Relaxed structures from a DFT study of one added water molecule (whole or as two hydroxyls) in amorphous Ga2O3

They can include metastable forms and reference structures, such as a clean host or a free molecule. Learned potentials proposed many of the starting structures, and made any amorphous part.

A periodic cell (72 Ga and 108 O atoms), relaxed in r2SCAN:
180
Lattice="12.8044 0 0 0 12.8044 0 0 0 12.8044" pbc="T T T"
O 12.357 5.917 0.036
O 7.547 3.82 0.12
O 8.543 9.347 0.067
O 0.145 11.772 0.116
O 10.276 12.131 0.205
O 6.244 1.39 0.276
Ga 8.006 2.055 0.276
O 11.543 2.065 0.314
Ga 2.886 7.6 0.336
O 5.381 11.142 0.495
Ga 1.85 12.693 0.491
O 11.79 8.749 0.696
Ga 11.695 0.291 0.827
O 4.351 6.388 0.79
Ga 8.772 11.118 0.781
O 3.605 2.612 0.946
Ga 9.937 8.557 1.054
O 3.99 8.933 1.093
Ga 12.612 7.202 1.327
O 2.472 11.051 1.283
Ga 7.137 4.941 1.51
Ga 5.274 2.241 1.635
O 0.817 3.406 1.629
O 6.877 6.756 1.607
O 1.634 7.221 1.652
Ga 5.178 7.687 1.882
O 8.548 1.765 2.011
O 1.966 0.829 2.112
O 5.619 4.041 2.12
O 7.505 11.842 2.051
O 10.553 4.119 2.21
O 9.73 10.157 2.17
Ga 6.02 10.786 2.205
Ga 12.34 4.355 2.46
O 12.127 0.319 2.642
Ga 2.269 2.683 2.558
O 6.402 9.035 2.602
O 11.973 6.19 2.741
O 9.501 7.542 2.661
Ga 7.702 7.729 2.93
Ga 3.02 10.73 2.942
O 8.302 4.819 2.958
O 5.709 1.232 3.091
Ga 9.195 3.139 3.107
Ga 10.066 5.8 3.08
Ga 7.656 0.559 3.256
Ga 4.509 4.932 3.343
O 0.075 8.764 3.272
O 4.678 11.436 3.317
O 2.843 4.255 3.413
Ga 1.681 7.949 3.378
O 4.772 6.797 3.559
Ga 0.979 0.323 3.686
O 3.119 9.063 3.731
O 9.412 12.58 3.798
Ga 9.597 10.735 3.868
Ga 10.989 0.648 4.067
O 0.122 3.99 4.181
O 1.855 11.529 4.157
O 1.887 1.821 4.393
O 7.824 2.316 4.441
O 10.427 2.377 4.42
Ga 5.045 0.002 4.536
O 7.443 7.217 4.694
O 2.153 6.866 4.765
Ga 12.203 9.225 4.849
O 6.85 12.478 4.758
O 5.607 4.388 4.861
Ga 1.353 5.234 4.909
O 10.211 5.283 4.869
Ga 4.108 8.042 4.994
O 8.27 10.138 5.059
O 10.994 10.611 5.08
O 12.435 0.245 5.156
Ga 6.171 2.676 5.353
Ga 11.583 3.909 5.54
Ga 6.32 5.935 5.532
O 5.58 9.272 5.499
O 4.791 1.485 5.649
Ga 7.321 8.727 5.779
Ga 2.191 10.818 5.841
O 10.971 8.248 5.93
Ga 8.925 2.127 5.981
O 0.846 9.414 5.991
Ga 1.673 2.559 6.056
O 12.651 5.528 6.132
Ga 7.789 11.709 6.147
O 3.968 11.847 6.144
O 2.3 4.331 6.22
O 4.872 6.827 6.263
Ga 9.211 5.163 6.412
O 8.978 0.373 6.504
O 3.23 9.31 6.514
O 12.697 2.779 6.668
O 9.975 3.479 6.683
O 7.269 2.705 6.903
O 7.526 5.619 6.881
Ga 11.698 6.849 6.878
Ga 10.481 9.783 6.946
Ga 4.907 10.243 6.95
Ga 12.399 12.385 6.852
O 1.385 11.918 7.137
Ga 4.035 0.626 7.292
O 6.342 11.392 7.352
O 2.632 1.838 7.466
O 7.765 8.299 7.508
Ga 1.619 8.465 7.455
O 8.98 10.878 7.51
O 10.266 6.022 7.675
O 11.797 10.865 7.687
O 11.267 0.671 7.868
Ga 2.446 5.151 7.874
O 2.75 6.967 7.992
Ga 4.589 7.316 8.021
O 12.781 7.723 8.079
Ga 12.001 2.334 8.344
Ga 9.586 12.65 8.256
O 5.467 0.961 8.427
O 3.846 4.066 8.517
O 5.013 9.026 8.515
Ga 6.937 2.087 8.6
Ga 7.592 6.686 8.636
O 10.353 9.118 8.78
Ga 8.463 9.468 8.937
Ga 1.786 11.363 8.893
O 5.722 6.244 9.03
O 1.867 9.494 9.028
O 3.307 12.374 8.969
O 8.011 0.588 9.069
Ga 6.528 12.174 9.106
Ga 2.348 2.735 9.15
O 1.358 4.421 9.176
O 0.708 1.778 9.316
O 10.759 3.269 9.292
Ga 10.239 5.022 9.28
O 8.421 5.222 9.426
Ga 11.467 10.644 9.541
Ga 5.217 4.484 9.609
O 7.045 10.462 9.779
O 6.666 3.356 9.925
Ga 12.2 7.789 9.861
O 9.95 11.671 9.884
O 8.141 7.935 9.98
O 0.339 11.748 9.958
O 11.186 6.299 10.258
Ga 5.57 9.421 10.323
O 0.969 7.052 10.546
Ga 3.842 0.334 10.567
O 3.444 2.169 10.592
Ga 2.382 8.549 10.591
Ga 0.198 0.632 10.686
O 11.223 0.976 10.742
O 5.581 12.569 10.704
O 12.066 9.42 10.805
Ga 0.798 5.204 10.895
O 3.885 9.903 10.922
Ga 7.854 4.502 11.13
Ga 10.74 2.728 11.335
O 12.341 3.812 11.316
O 3.429 7.206 11.348
Ga 9.615 0.007 11.352
O 4.696 4.676 11.367
O 9.74 4.382 11.501
O 9.015 1.785 11.614
O 7.007 6.034 11.744
O 6.023 8.289 11.701
Ga 7.888 7.788 11.832
Ga 5.161 6.508 11.875
Ga 10.729 5.852 12.05
O 3.148 12.288 12.024
O 1.156 1.287 12.139
Ga 3.505 3.444 12.065
O 1.886 4.228 12.064
O 8 12.067 12.118
O 1.725 9.15 12.268
Ga 6.264 12.455 12.39
Ga 0.046 9.94 12.475
Ga 0.447 2.951 12.681
O 9.512 7.047 12.702
Ga 3.681 10.483 12.706

A periodic cell (72 Ga and 108 O atoms), relaxed in r2SCAN:
180
Lattice="12.8044 0 0 0 12.8044 0 0 0 12.8044" pbc="T T T"
O 7.553 3.827 0.142
O 8.522 9.355 0.051
O 0.138 11.785 0.099
O 10.269 12.158 0.198
O 6.251 1.393 0.28
Ga 8.014 2.06 0.286
O 11.543 2.106 0.284
Ga 2.839 7.591 0.343
O 12.17 5.831 0.543
O 5.375 11.143 0.486
Ga 1.839 12.711 0.47
O 11.754 8.763 0.691
Ga 11.694 0.323 0.798
O 4.321 6.391 0.784
Ga 8.773 11.126 0.767
O 3.605 2.601 0.919
Ga 9.892 8.546 1.042
O 3.954 8.933 1.098
O 2.462 11.068 1.275
Ga 7.136 4.942 1.54
Ga 5.263 2.244 1.633
O 0.811 3.463 1.597
O 6.853 6.755 1.609
Ga 12.532 7.356 1.617
O 1.604 7.224 1.684
Ga 5.155 7.689 1.87
O 8.571 1.781 2.018
O 7.504 11.857 2.034
O 1.939 0.849 2.086
O 5.607 4.043 2.123
O 10.532 4.21 2.25
O 9.718 10.158 2.155
Ga 6.025 10.792 2.195
Ga 12.333 4.56 2.302
O 12.118 0.333 2.614
Ga 2.216 2.708 2.551
O 6.38 9.038 2.598
O 9.475 7.559 2.689
Ga 7.672 7.727 2.938
Ga 3.023 10.737 2.929
O 8.265 4.831 3.012
O 11.949 6.305 3.043
O 5.716 1.242 3.09
Ga 9.202 3.173 3.111
Ga 10.049 5.835 3.194
O 0.125 8.787 3.238
Ga 7.665 0.567 3.252
O 4.678 11.448 3.297
O 2.84 4.261 3.395
Ga 4.505 4.933 3.354
Ga 1.744 7.948 3.402
O 4.747 6.805 3.55
Ga 0.97 0.318 3.661
O 3.144 9.087 3.763
O 9.415 12.571 3.796
Ga 9.595 10.725 3.858
Ga 10.985 0.657 4.04
O 0.103 4.019 4.08
O 1.851 11.526 4.143
O 1.872 1.817 4.367
O 7.829 2.302 4.445
O 10.428 2.382 4.415
Ga 5.052 0.002 4.523
O 7.426 7.213 4.703
O 6.854 12.468 4.746
O 2.148 6.857 4.79
Ga 12.198 9.168 4.835
O 5.61 4.387 4.871
Ga 1.317 5.224 4.861
O 10.157 5.227 4.953
Ga 4.148 8.04 5
O 8.267 10.128 5.05
O 12.421 0.216 5.129
O 10.992 10.554 5.061
Ga 6.178 2.671 5.346
Ga 11.589 3.885 5.461
O 5.588 9.273 5.511
O 4.796 1.48 5.643
Ga 6.355 5.91 5.56
Ga 7.327 8.719 5.79
Ga 2.188 10.795 5.821
O 10.99 8.202 5.945
Ga 8.928 2.104 5.982
Ga 1.674 2.551 6.028
O 0.845 9.374 5.971
O 12.653 5.488 6.131
Ga 7.787 11.693 6.139
O 3.97 11.838 6.129
O 2.309 4.316 6.158
O 4.896 6.818 6.27
O 8.976 0.349 6.497
Ga 9.236 5.074 6.543
O 3.228 9.307 6.527
O 12.696 2.757 6.617
O 10.01 3.395 6.736
Ga 12.395 12.382 6.835
O 7.272 2.701 6.902
O 7.547 5.604 6.92
Ga 11.711 6.8 6.903
Ga 10.488 9.756 6.941
Ga 4.902 10.247 6.955
O 1.379 11.894 7.115
Ga 4.044 0.613 7.275
O 2.63 1.817 7.438
O 6.344 11.389 7.351
O 7.77 8.289 7.516
Ga 1.614 8.441 7.453
O 8.983 10.856 7.503
O 11.791 10.862 7.672
Ga 2.491 5.133 7.793
O 10.305 5.984 7.76
O 11.269 0.67 7.86
O 2.758 6.95 7.985
Ga 4.594 7.32 8.022
O 12.788 7.685 8.112
Ga 9.589 12.636 8.245
Ga 11.974 2.359 8.295
O 5.468 0.951 8.421
O 3.866 4.049 8.483
O 5.01 9.028 8.521
Ga 6.936 2.08 8.598
Ga 7.591 6.678 8.654
O 10.361 9.11 8.785
Ga 8.468 9.461 8.938
Ga 1.784 11.349 8.872
O 3.308 12.356 8.947
O 5.72 6.244 9.035
O 1.857 9.478 9.027
O 8.017 0.583 9.065
Ga 2.361 2.712 9.11
O 1.373 4.404 9.082
Ga 6.535 12.168 9.103
O 0.688 1.818 9.301
O 10.809 3.3 9.34
Ga 10.25 5.052 9.414
O 8.417 5.211 9.447
Ga 11.471 10.641 9.53
Ga 5.222 4.48 9.594
O 7.049 10.456 9.777
O 6.661 3.346 9.926
Ga 12.191 7.781 9.898
O 9.957 11.673 9.877
O 0.339 11.758 9.929
O 8.137 7.931 9.985
Ga 5.573 9.421 10.328
O 11.159 6.346 10.403
Ga 3.842 0.316 10.545
O 3.451 2.151 10.556
O 0.943 7.015 10.612
Ga 2.391 8.568 10.599
Ga 0.194 0.644 10.652
O 11.22 0.985 10.74
O 5.581 12.56 10.699
Ga 0.882 5.156 10.759
O 12.078 9.432 10.804
O 3.883 9.906 10.922
Ga 7.841 4.499 11.149
Ga 9.607 0.018 11.338
Ga 10.744 2.74 11.332
O 4.69 4.673 11.347
O 3.41 7.208 11.348
O 12.312 3.982 11.394
O 9.737 4.39 11.512
O 9.01 1.796 11.612
O 6.985 6.029 11.745
O 6.011 8.284 11.703
Ga 7.88 7.771 11.834
Ga 5.141 6.505 11.875
Ga 3.526 3.414 12.041
O 1.909 4.202 11.984
O 3.133 12.29 12.007
O 1.136 1.308 12.114
O 7.997 12.067 12.101
Ga 10.763 5.801 12.194
O 1.713 9.153 12.27
Ga 6.264 12.46 12.388
Ga 0.034 9.946 12.48
Ga 0.456 2.99 12.662
O 9.485 7.031 12.724
Ga 3.671 10.487 12.707

A periodic cell (72 Ga, 2 H and 109 O atoms), relaxed in r2SCAN:
183
Lattice="12.8044 0 0 0 12.8044 0 0 0 12.8044" pbc="T T T"
O 8.645 8.979 0.038
O 7.629 3.931 0.053
O 9.968 6.391 0.097
O 6.232 1.433 0.236
Ga 7.947 2.174 0.345
Ga 2.86 7.614 0.308
O 0.113 11.496 0.349
O 5.279 11.179 0.477
O 10.185 11.759 0.588
Ga 1.779 12.684 0.574
O 4.361 6.4 0.745
Ga 10.044 8.035 0.846
O 11.847 8.562 0.815
O 3.6 2.582 0.861
O 3.998 8.903 0.928
Ga 8.552 10.855 0.97
Ga 12.746 6.925 1.061
O 2.538 11.11 1.308
Ga 7.147 5.107 1.408
O 7.015 6.964 1.491
Ga 5.259 2.252 1.612
O 0.779 3.338 1.598
O 1.685 7.071 1.632
Ga 11.667 11.775 1.677
Ga 5.212 7.701 1.878
O 5.675 4.055 1.969
O 7.254 11.927 2.003
O 8.425 1.766 2.066
O 1.971 0.828 2.173
O 10.479 3.879 2.219
Ga 5.74 10.883 2.272
O 11.96 5.976 2.401
Ga 2.283 2.649 2.53
Ga 12.251 4.133 2.501
O 8.879 9.846 2.53
O 12.11 0.521 2.611
O 9.632 7.45 2.593
O 6.22 9.141 2.563
Ga 7.873 8.194 2.771
O 8.241 4.819 2.893
Ga 9.99 5.666 2.865
Ga 2.687 10.571 3.012
O 5.603 1.256 3.09
O 0.995 9.456 3.091
O 11.405 10.62 3.097
Ga 9.034 3.117 3.193
Ga 7.562 0.518 3.27
O 2.904 4.181 3.282
Ga 4.555 4.837 3.259
Ga 1.851 7.868 3.308
O 4.426 11.459 3.426
O 5.048 6.615 3.493
O 3.457 8.864 3.517
Ga 0.934 0.43 3.758
O 9.383 12.581 3.782
H 11.225 7.71 4.022
Ga 9.731 10.746 3.988
Ga 10.927 0.724 4.051
O 0.03 3.939 4.215
O 1.827 11.679 4.258
O 1.872 1.879 4.433
Ga 12.502 9.739 4.431
Ga 4.93 0.074 4.542
O 7.744 2.338 4.505
O 10.323 2.397 4.51
O 7.516 7.51 4.512
O 10.177 5.308 4.746
O 1.951 6.831 4.736
O 11.932 7.924 4.651
O 5.595 4.423 4.824
O 6.753 12.528 4.798
Ga 1.104 5.289 4.974
Ga 6.266 6.161 5.111
Ga 4.307 8.472 5.054
O 12.345 0.318 5.159
O 8.407 10.334 5.261
Ga 6.106 2.769 5.421
O 5.761 9.572 5.544
Ga 11.46 3.894 5.576
O 11.122 10.708 5.58
O 4.739 1.564 5.702
Ga 7.46 8.847 5.768
O 0.89 9.646 5.919
Ga 2.22 11.028 5.941
Ga 8.848 2.146 6.043
Ga 1.616 2.595 6.079
O 4.925 7.07 6.103
O 2.182 4.38 6.191
O 12.477 5.473 6.189
Ga 7.752 11.822 6.201
Ga 9.092 5.232 6.266
O 10.002 8.256 6.298
O 3.944 11.987 6.255
Ga 11.513 7.002 6.405
O 3.318 9.474 6.398
O 8.936 0.41 6.623
O 7.414 5.801 6.591
O 12.634 2.766 6.672
O 9.851 3.559 6.695
Ga 12.191 12.151 6.729
O 7.209 2.753 6.964
H 9.408 7.871 6.966
Ga 4.937 10.422 6.996
O 1.248 12.1 7.136
Ga 10.546 9.84 7.186
Ga 3.996 0.758 7.366
Ga 1.431 8.556 7.358
O 2.538 1.919 7.542
O 10.19 6.057 7.518
O 6.367 11.531 7.459
O 7.687 8.383 7.551
O 12.503 7.909 7.713
Ga 2.418 5.233 7.798
O 2.681 7.067 7.803
O 9.01 10.913 7.781
O 11.244 0.544 7.947
Ga 4.515 7.424 7.858
O 11.927 10.791 8.006
Ga 12.009 2.21 8.292
O 3.82 4.107 8.414
Ga 9.536 12.659 8.433
O 5.404 1.032 8.542
Ga 7.468 6.729 8.482
O 4.945 9.109 8.457
Ga 6.89 2.118 8.639
O 5.609 6.324 8.914
O 1.835 9.64 8.86
Ga 1.661 11.497 8.853
O 10.344 9.049 8.989
Ga 8.417 9.49 9.038
O 3.248 12.425 8.971
Ga 10.126 5.006 9.101
O 7.972 0.654 9.18
Ga 2.305 2.857 9.197
O 10.807 3.203 9.245
O 8.272 5.254 9.199
Ga 6.509 12.231 9.219
O 1.462 4.632 9.275
O 0.63 1.935 9.494
Ga 5.187 4.551 9.48
Ga 11.891 7.854 9.567
Ga 11.515 10.759 9.799
O 6.597 3.415 9.928
O 6.962 10.47 9.858
O 0.901 7.393 10.025
O 8.039 7.913 9.976
O 11.194 6.198 10.076
O 9.986 11.743 10.124
Ga 5.426 9.472 10.24
O 0.384 11.814 10.156
Ga 2.224 8.678 10.474
Ga 3.795 0.321 10.586
O 3.403 2.166 10.579
Ga 0.189 0.696 10.817
O 5.537 12.558 10.802
Ga 1.408 5.793 10.868
O 12.014 9.385 10.898
O 3.738 9.869 10.883
Ga 7.785 4.582 11.005
Ga 10.488 2.663 11.098
O 9.608 4.338 11.086
O 11.249 0.954 11.205
O 4.635 4.701 11.252
O 3.069 6.98 11.281
O 5.783 8.242 11.56
O 6.93 6.059 11.729
Ga 9.695 12.661 11.747
O 9.009 1.633 11.804
Ga 11.078 5.453 11.822
Ga 5.032 6.466 11.819
Ga 7.618 7.815 11.764
O 1.907 4.199 11.866
Ga 3.557 3.403 12.014
O 2.953 12.277 11.967
O 11.758 3.642 12.088
O 8.001 11.828 12.228
O 1.014 1.329 12.326
O 0.058 6.067 12.261
O 1.704 9.047 12.271
Ga 0.033 9.742 12.524
Ga 6.308 12.451 12.483
Ga 0.602 3.113 12.602
Ga 3.613 10.504 12.693

A periodic cell (72 Ga, 2 H and 109 O atoms), relaxed in HSE06:
183
Lattice="12.8044 0 0 0 12.8044 0 0 0 12.8044" pbc="T T T"
O 7.623 3.927 0.038
O 8.647 8.948 0.031
O 6.252 1.42 0.241
O 10.025 6.346 0.153
Ga 7.954 2.177 0.346
Ga 2.861 7.62 0.309
O 0.114 11.476 0.371
O 5.286 11.184 0.476
O 10.189 11.754 0.592
Ga 1.777 12.675 0.574
O 4.359 6.405 0.74
O 3.617 2.571 0.838
Ga 10.041 8.011 0.845
O 11.841 8.547 0.8
O 4.007 8.899 0.92
Ga 8.558 10.853 0.973
Ga 12.74 6.915 1.054
O 2.546 11.106 1.312
Ga 7.154 5.098 1.403
O 7.012 6.951 1.496
Ga 5.266 2.246 1.601
O 0.778 3.33 1.602
O 1.675 7.097 1.625
Ga 11.664 11.758 1.69
Ga 5.215 7.691 1.876
O 5.69 4.042 1.962
O 7.262 11.915 2.007
O 8.429 1.77 2.067
O 1.965 0.822 2.17
O 10.5 3.87 2.234
Ga 5.745 10.878 2.268
O 11.973 5.973 2.407
Ga 2.285 2.635 2.522
Ga 12.265 4.136 2.514
O 8.873 9.837 2.525
O 12.112 0.495 2.628
O 9.625 7.441 2.59
O 6.221 9.135 2.55
Ga 9.999 5.658 2.849
Ga 7.869 8.183 2.765
O 8.26 4.804 2.865
Ga 2.689 10.576 3.018
O 5.614 1.246 3.074
O 0.996 9.463 3.124
O 11.397 10.602 3.107
Ga 9.047 3.113 3.195
Ga 7.565 0.518 3.258
O 2.947 4.137 3.263
Ga 4.575 4.823 3.251
Ga 1.851 7.873 3.305
O 4.437 11.458 3.426
O 5.054 6.6 3.481
O 3.456 8.867 3.518
Ga 0.934 0.423 3.765
O 9.39 12.575 3.779
H 11.238 7.694 4.039
Ga 9.724 10.742 3.98
Ga 10.931 0.714 4.061
O 0.025 3.956 4.231
O 1.843 11.683 4.268
O 1.848 1.884 4.429
Ga 4.946 0.079 4.531
O 7.746 2.344 4.504
O 10.322 2.383 4.513
O 7.505 7.521 4.51
Ga 12.497 9.73 4.455
O 10.158 5.287 4.735
O 1.933 6.819 4.714
O 11.921 7.924 4.682
O 5.608 4.428 4.821
O 6.764 12.533 4.79
Ga 1.063 5.314 5.008
Ga 6.256 6.172 5.108
Ga 4.316 8.509 5.052
O 12.345 0.309 5.167
O 8.42 10.338 5.27
Ga 6.112 2.774 5.419
O 5.774 9.589 5.545
Ga 11.441 3.892 5.573
O 11.134 10.708 5.59
O 4.75 1.563 5.688
Ga 7.464 8.855 5.764
O 0.902 9.635 5.937
Ga 2.224 11.028 5.95
Ga 8.84 2.144 6.038
Ga 1.6 2.607 6.07
O 4.923 7.096 6.087
O 2.15 4.394 6.203
O 12.438 5.477 6.201
Ga 7.755 11.831 6.195
Ga 9.088 5.232 6.262
O 10.002 8.267 6.324
O 3.947 11.998 6.264
Ga 11.496 7.01 6.436
O 3.335 9.498 6.39
O 8.931 0.415 6.626
O 7.414 5.811 6.582
O 12.621 2.771 6.67
O 9.837 3.558 6.686
Ga 12.193 12.149 6.737
O 7.204 2.748 6.96
H 9.393 7.894 6.981
Ga 4.944 10.439 6.991
O 1.246 12.085 7.145
Ga 10.539 9.855 7.196
Ga 3.995 0.769 7.356
Ga 1.412 8.558 7.385
O 2.538 1.931 7.526
O 10.172 6.055 7.522
O 7.694 8.385 7.543
O 6.376 11.538 7.455
O 12.494 7.907 7.737
Ga 2.429 5.237 7.804
O 2.68 7.073 7.792
Ga 4.51 7.44 7.841
O 9.011 10.921 7.788
O 11.238 0.547 7.945
O 11.919 10.796 8.015
Ga 12.001 2.214 8.288
O 3.826 4.113 8.405
O 4.942 9.119 8.446
Ga 9.533 12.664 8.435
O 5.401 1.031 8.531
Ga 7.464 6.731 8.471
Ga 6.881 2.12 8.634
O 5.604 6.331 8.886
O 1.838 9.642 8.871
Ga 1.659 11.498 8.862
O 10.337 9.066 9.005
Ga 8.409 9.495 9.032
O 3.234 12.438 8.98
Ga 10.12 5.014 9.108
O 7.966 0.66 9.172
Ga 2.303 2.855 9.188
O 10.808 3.213 9.243
O 8.272 5.27 9.206
Ga 6.508 12.238 9.214
O 1.484 4.635 9.284
O 0.626 1.937 9.482
Ga 5.187 4.566 9.468
Ga 11.888 7.86 9.587
O 6.948 10.473 9.849
Ga 11.506 10.762 9.802
O 6.596 3.433 9.905
O 0.9 7.392 10.032
O 8.025 7.922 9.963
O 11.177 6.21 10.089
O 9.99 11.758 10.127
Ga 5.415 9.472 10.228
O 0.378 11.822 10.154
Ga 2.217 8.677 10.487
Ga 3.791 0.321 10.59
O 3.398 2.165 10.57
Ga 0.185 0.705 10.807
O 5.539 12.571 10.797
Ga 1.417 5.793 10.876
O 12.02 9.392 10.896
O 3.737 9.863 10.89
Ga 7.784 4.587 11
Ga 10.488 2.663 11.093
O 9.606 4.336 11.082
O 11.249 0.959 11.197
O 4.628 4.708 11.236
O 3.059 6.979 11.29
O 5.772 8.231 11.535
O 6.932 6.064 11.726
Ga 7.601 7.824 11.743
O 9.023 1.629 11.818
Ga 11.09 5.436 11.822
Ga 5.03 6.462 11.822
Ga 9.702 12.661 11.755
O 1.906 4.188 11.869
Ga 3.557 3.401 12.001
O 2.96 12.278 11.976
O 11.764 3.634 12.077
O 8.008 11.819 12.235
O 1.006 1.32 12.323
O 0.068 6.054 12.26
O 1.7 9.046 12.273
Ga 0.03 9.734 12.528
Ga 6.316 12.446 12.473
Ga 0.604 3.106 12.606
Ga 3.623 10.505 12.698

A periodic cell (72 Ga and 108 O atoms), relaxed in r2SCAN:
180
Lattice="12.8044 0 0 0 12.8044 0 0 0 12.8044" pbc="T T T"
O 8.606 9.063 0.027
O 7.639 3.929 0.106
O 6.231 1.454 0.274
Ga 7.967 2.168 0.369
Ga 2.889 7.625 0.354
O 0.11 11.491 0.352
O 5.283 11.217 0.504
O 10.208 11.743 0.581
Ga 1.756 12.663 0.588
O 11.822 8.633 0.747
O 4.381 6.4 0.766
Ga 10.034 8.114 0.772
O 3.612 2.628 0.949
Ga 8.572 10.847 0.92
O 4.03 8.922 0.986
Ga 12.75 7.073 1.233
O 2.48 11.043 1.325
Ga 7.162 5.08 1.477
O 6.994 6.927 1.534
O 0.799 3.29 1.627
Ga 5.288 2.288 1.672
O 1.719 7.163 1.693
Ga 11.666 11.716 1.712
Ga 5.25 7.71 1.847
O 5.634 4.116 2.043
O 7.33 11.96 1.994
O 8.436 1.79 2.094
O 2.02 0.793 2.192
O 10.481 3.866 2.22
Ga 5.872 10.881 2.247
O 11.908 5.925 2.354
O 9.594 7.395 2.438
Ga 12.256 4.109 2.488
O 8.871 9.84 2.516
O 12.139 0.473 2.623
Ga 2.291 2.644 2.584
O 6.246 9.136 2.585
Ga 7.898 8.168 2.759
Ga 10.036 5.69 2.933
O 8.268 4.825 2.953
Ga 2.973 10.776 3.003
O 5.664 1.309 3.157
Ga 9.077 3.122 3.228
O 11.394 10.618 3.175
Ga 7.61 0.54 3.294
Ga 4.505 4.941 3.308
O 2.841 4.247 3.379
Ga 1.707 7.888 3.441
O 0.012 8.373 3.399
O 4.59 11.544 3.401
O 4.902 6.779 3.544
O 3.144 9.051 3.653
Ga 0.96 0.388 3.765
O 9.403 12.61 3.793
Ga 9.679 10.773 3.951
Ga 10.978 0.708 4.081
O 0.126 3.91 4.181
O 1.765 11.538 4.171
O 1.955 1.828 4.451
O 7.792 2.362 4.547
O 10.376 2.39 4.527
O 7.549 7.447 4.504
Ga 5.027 0.097 4.617
Ga 12.153 9.498 4.664
O 5.61 4.454 4.817
O 10.24 5.262 4.757
O 2.278 6.784 4.757
O 6.832 12.505 4.818
Ga 1.374 5.203 4.873
Ga 4.165 8.172 4.966
O 12.429 0.397 5.186
Ga 6.355 6.12 5.205
O 8.42 10.259 5.262
Ga 6.148 2.79 5.442
Ga 11.566 3.92 5.543
O 5.635 9.412 5.461
O 11.066 10.923 5.643
Ga 7.375 8.819 5.729
O 4.79 1.568 5.755
O 10.925 8.411 5.777
O 0.831 9.512 5.881
Ga 2.166 10.893 5.869
O 12.636 5.549 6.01
Ga 8.906 2.16 6.076
Ga 1.656 2.546 6.106
O 2.263 4.321 6.242
O 4.964 6.951 6.16
Ga 7.816 11.773 6.238
O 3.944 11.927 6.197
Ga 9.192 5.235 6.283
O 3.246 9.365 6.429
O 8.961 0.413 6.643
O 7.501 5.732 6.629
Ga 11.655 6.931 6.606
O 12.687 2.817 6.702
O 9.942 3.563 6.719
Ga 12.195 12.141 6.714
Ga 4.915 10.317 6.928
O 7.247 2.757 6.992
Ga 10.617 9.753 7.126
O 1.278 12.013 7.083
Ga 4.003 0.684 7.378
Ga 1.556 8.531 7.377
O 6.359 11.44 7.411
O 10.273 6.083 7.528
O 7.735 8.349 7.473
O 2.559 1.863 7.57
O 9.053 10.891 7.754
Ga 2.454 5.203 7.85
O 2.76 7.019 7.888
Ga 4.591 7.362 7.904
O 12.714 7.772 7.855
O 11.288 0.532 7.961
O 11.978 10.741 8
Ga 12.028 2.214 8.297
Ga 9.565 12.637 8.429
O 5.439 0.97 8.523
O 3.852 4.056 8.471
Ga 7.559 6.703 8.458
O 4.986 9.064 8.459
Ga 6.914 2.076 8.649
O 10.363 8.907 8.828
Ga 1.687 11.466 8.819
O 5.695 6.265 8.933
Ga 8.456 9.44 8.944
O 1.883 9.623 8.9
O 3.259 12.409 8.981
Ga 10.192 4.995 9.125
O 7.984 0.602 9.18
Ga 2.345 2.841 9.224
O 8.353 5.223 9.2
Ga 6.514 12.173 9.189
O 10.838 3.194 9.28
O 1.497 4.623 9.335
O 0.655 1.939 9.499
Ga 5.227 4.521 9.527
Ga 11.952 7.853 9.602
O 7.02 10.443 9.824
Ga 11.59 10.823 9.771
O 8.07 7.895 9.923
O 6.641 3.377 9.95
O 11.32 6.145 10.062
O 10.033 11.74 10.117
O 0.432 11.83 10.148
O 0.936 7.411 10.181
Ga 5.521 9.414 10.254
Ga 2.313 8.666 10.505
Ga 3.801 0.291 10.608
O 3.406 2.142 10.641
Ga 0.218 0.71 10.819
O 11.988 9.405 10.85
O 5.548 12.54 10.796
O 3.834 9.844 10.903
Ga 7.825 4.549 11.017
Ga 1.383 5.796 10.961
Ga 10.531 2.682 11.144
O 9.645 4.347 11.146
O 11.279 0.962 11.222
O 4.656 4.684 11.291
O 3.128 6.997 11.336
O 5.899 8.214 11.593
O 6.953 6.015 11.697
Ga 7.791 7.708 11.735
Ga 9.72 12.67 11.742
O 9.04 1.649 11.826
Ga 11.075 5.537 11.848
Ga 5.082 6.471 11.839
O 1.919 4.228 11.943
O 2.958 12.248 11.998
Ga 3.567 3.409 12.063
O 11.787 3.682 12.124
O 8.014 11.878 12.213
O 1.04 1.328 12.338
O 1.759 9.115 12.28
O 0.009 6.133 12.406
O 9.76 6.687 12.477
Ga 0.053 9.757 12.455
Ga 6.315 12.478 12.475
Ga 0.614 3.11 12.63
Ga 3.628 10.49 12.698
